Relaxed structures from a DFT study of the CsCl-type NiAl(110) / 6.9 C atoms per nm² / CsCl-type NiAl(110) junction

They can include metastable forms and reference structures, such as a clean host or a free molecule. Learned potentials proposed many of the starting structures, and made any amorphous part.

One of the parted halves (25 Al, 2 C and 25 Ni atoms), relaxed in r2SCAN with the first 20 atoms held:
52
Lattice="7.0148 0 0 2.3382 8.267 0 0 0 34" pbc="T T F"
Al 5.893 0.713 22.754
Ni 1.216 1.54 22.754
Al 3.555 2.367 22.754
Ni 5.893 3.193 22.754
Al 1.216 4.02 22.754
Ni 3.555 4.847 22.754
Al 5.893 5.673 22.754
Ni 8.231 6.5 22.754
Al 3.555 7.327 22.754
Ni 5.893 8.154 22.754
Al 2.385 0.713 24.779
Ni 4.724 1.54 24.779
Al 7.062 2.367 24.779
Ni 2.385 3.193 24.779
Al 4.724 4.02 24.779
Ni 7.062 4.847 24.779
Al 2.385 5.673 24.779
Ni 4.724 6.5 24.779
Al 7.062 7.327 24.779
Ni 2.385 8.154 24.779
C 3.178 6.805 15.341
C 3.93 7.849 15.342
Al 2.51 0.852 16.474
Al 2.26 5.534 16.474
Al 7.069 2.401 16.646
Al 4.716 3.986 16.646
Al 7.062 7.327 16.678
Ni 4.773 1.547 16.831
Ni 2.385 3.193 16.85
Ni 7.012 4.84 16.83
Ni 4.726 6.48 16.755
Ni 2.382 8.173 16.755
Al 5.918 0.701 18.722
Ni 1.257 1.524 18.684
Al 3.576 2.375 18.735
Al 1.194 4.012 18.735
Ni 3.513 4.863 18.684
Al 5.868 5.686 18.722
Ni 8.257 6.477 18.692
Al 3.554 7.327 18.719
Ni 5.867 8.177 18.692
Ni 5.893 3.193 18.75
Al 2.389 0.715 20.736
Ni 4.733 1.537 20.729
Al 7.071 2.359 20.735
Ni 2.385 3.193 20.728
Al 4.714 4.028 20.735
Ni 7.052 4.85 20.728
Al 2.382 5.672 20.735
Ni 4.721 6.502 20.742
Al 7.062 7.327 20.713
Ni 2.388 8.152 20.742

One of the parted halves (20 Al and 20 Ni atoms), relaxed in r2SCAN with the first 20 atoms held:
40
Lattice="7.0148 0 0 2.3382 8.267 0 0 0 34" pbc="T T F"
Ni 3.507 0 6.5
Al 5.846 0.827 6.5
Ni 1.169 1.653 6.5
Al 3.507 2.48 6.5
Ni 5.846 3.307 6.5
Al 1.169 4.133 6.5
Ni 3.507 4.96 6.5
Al 5.846 5.787 6.5
Ni 8.184 6.614 6.5
Al 3.507 7.44 6.5
Ni 0 0 8.525
Al 2.338 0.827 8.525
Ni 4.676 1.653 8.525
Al 7.015 2.48 8.525
Ni 2.338 3.307 8.525
Al 4.676 4.133 8.525
Ni 7.015 4.96 8.525
Al 2.338 5.787 8.525
Ni 4.676 6.614 8.525
Al 7.015 7.44 8.525
Ni 3.507 0 10.517
Al 5.846 0.827 10.546
Ni 1.169 1.654 10.517
Al 3.507 2.48 10.547
Ni 5.845 3.307 10.516
Al 1.169 4.133 10.546
Ni 3.507 4.96 10.516
Al 5.846 5.787 10.547
Ni 8.184 6.614 10.517
Al 3.508 7.441 10.546
Ni 0 0.001 12.455
Ni 4.677 1.654 12.455
Ni 2.338 3.307 12.455
Ni 7.015 4.961 12.455
Ni 4.677 6.614 12.455
Al 2.339 0.827 12.635
Al 7.015 2.48 12.635
Al 4.677 4.134 12.634
Al 2.339 5.787 12.635
Al 7.015 7.441 12.634

One of the parted halves (29 Al, 4 C and 29 Ni atoms), relaxed in r2SCAN with the first 20 atoms held:
62
Lattice="7.0148 0 0 2.3382 8.267 0 0 0 34" pbc="T T F"
Al 5.893 0.713 22.754
Ni 1.216 1.54 22.754
Al 3.555 2.367 22.754
Ni 5.893 3.193 22.754
Al 1.216 4.02 22.754
Ni 3.555 4.847 22.754
Al 5.893 5.673 22.754
Ni 8.231 6.5 22.754
Al 3.555 7.327 22.754
Ni 5.893 8.154 22.754
Al 2.385 0.713 24.779
Ni 4.724 1.54 24.779
Al 7.062 2.367 24.779
Ni 2.385 3.193 24.779
Al 4.724 4.02 24.779
Ni 7.062 4.847 24.779
Al 2.385 5.673 24.779
Ni 4.724 6.5 24.779
Al 7.062 7.327 24.779
Ni 2.385 8.154 24.779
C 4.345 3.678 13.573
C 5.074 4.742 13.76
C 5.224 6.048 14.264
Al 3.592 7.381 14.512
Al 3.442 2.24 14.568
Al 1.122 3.937 14.584
Al 5.959 0.599 14.655
Ni 5.911 2.982 14.672
Ni 1.157 1.527 14.819
Ni 3.298 4.95 14.796
Ni 8.167 6.411 14.862
C 6.247 6.262 15.233
Al 2.402 0.693 16.646
Ni 6.948 4.869 16.565
Ni 4.727 1.553 16.666
Al 7.05 2.386 16.716
Ni 2.388 3.186 16.679
Al 4.691 3.968 16.68
Ni 4.796 6.447 16.659
Al 7.068 7.413 16.71
Ni 2.424 8.147 16.729
Al 2.361 5.684 16.773
Al 5.915 0.748 18.719
Ni 1.244 1.556 18.695
Al 3.561 2.378 18.705
Ni 5.902 3.217 18.71
Al 1.21 4.045 18.688
Ni 3.576 4.856 18.705
Al 5.913 5.688 18.719
Ni 8.238 6.553 18.721
Al 3.591 7.332 18.716
Ni 5.916 8.186 18.684
Al 2.392 0.717 20.729
Ni 4.726 1.546 20.741
Al 7.069 2.374 20.731
Ni 2.384 3.197 20.73
Al 4.726 4.024 20.735
Ni 7.066 4.849 20.736
Al 2.387 5.677 20.729
Ni 4.722 6.501 20.748
Al 7.059 7.336 20.736
Ni 2.389 8.156 20.744
